Relaxed point defects in Sc5InN4 (R-3m)

Each is one defect in a periodic cell, named by the atoms that it adds and removes. Nearby atoms may have rearranged, and its site needn't be the most stable one. Unless it was free, the lattice is the bulk crystal's, which may come from another functional.

One N vacancy (In9N35Sc45), relaxed in r2SCAN:
89
Lattice="-3.2166 3.7142 15.1927 -8.0416 -4.6428 15.1927 -1.6083 -0.9286 30.3854" pbc="T T T"
Sc 0 0 -0.002
In -1.606 -0.927 7.597
Sc -4.824 -2.785 10.126
Sc -3.224 0.008 10.117
N -3.208 -1.852 11.264
N -1.606 0.926 11.257
Sc -1.678 -0.969 12.61
Sc -6.43 -3.713 12.657
Sc -4.825 -0.931 12.657
Sc -3.211 1.855 12.66
N -4.825 -2.786 13.885
N -3.206 0.001 13.885
Sc -3.215 -1.856 15.191
Sc -4.825 0.929 15.191
Sc -1.674 0.966 15.24
N -6.434 -3.715 16.505
N -4.825 -0.927 16.505
N -1.598 -0.923 16.492
N -3.21 1.853 16.495
Sc -4.825 -2.786 17.725
Sc -3.227 -0.006 17.736
N -8.04 -4.642 19.13
N -6.433 -1.856 19.133
N -3.216 -1.857 19.133
N -4.824 0.928 19.131
Sc -6.433 -3.714 20.26
Sc -4.826 -0.93 20.26
Sc -1.608 -0.928 20.253
Sc -3.217 1.857 20.256
In -8.042 -2.788 22.791
In -4.822 -2.784 22.788
In -6.437 0.001 22.787
In -3.216 -0.001 22.787
Sc -8.041 -4.643 25.342
Sc -9.659 -1.854 25.31
Sc -6.423 -1.854 25.31
Sc -3.216 -1.857 25.326
Sc -4.822 0.919 25.31
N -4.826 -0.929 26.439
N -1.608 -0.928 26.439
N -3.218 1.86 26.45
N -6.437 -3.717 26.451
N -8.042 -0.939 26.458
Sc -8.041 -2.705 27.803
Sc -6.436 0.001 27.85
Sc -4.829 -2.788 27.853
Sc -3.216 0.006 27.853
N -9.645 -1.868 29.077
N -6.438 -1.868 29.077
N -3.217 -1.857 29.076
N -4.819 0.938 29.077
Sc -6.368 -3.676 30.433
Sc -8.042 -0.931 30.384
Sc -4.824 -0.929 30.383
Sc -3.217 1.781 30.432
N -8.041 -2.797 31.686
N -4.832 -2.79 31.688
N -6.432 0 31.698
N -3.216 0.008 31.688
Sc -8.042 -4.643 32.905
Sc -3.217 -1.857 32.925
Sc -9.65 -1.846 32.928
Sc -6.434 -1.846 32.929
Sc -4.835 0.923 32.928
N -9.65 -3.714 34.332
N -6.432 -3.714 34.332
N -8.041 -0.929 34.326
N -4.825 -0.928 34.324
Sc -8.042 -2.788 35.446
Sc -4.825 -2.786 35.45
Sc -3.217 0 35.449
Sc -6.435 0 35.453
In -8.039 -4.642 37.98
In -9.652 -1.856 37.983
In -6.434 -1.861 37.98
In -4.826 0.929 37.98
Sc -9.651 -3.724 40.503
Sc -8.034 -0.921 40.503
N -6.434 -0.001 41.631
N -8.051 -2.781 41.65
Sc -9.58 -1.897 42.996
N -9.657 -3.705 44.27
N -8.053 -0.927 44.27
Sc -8.044 -2.785 45.576
N -9.659 -1.851 46.879
Sc -9.64 -3.72 48.121
Sc -8.032 -0.935 48.121
N -11.258 -2.786 49.525
Sc -9.652 -1.857 50.639
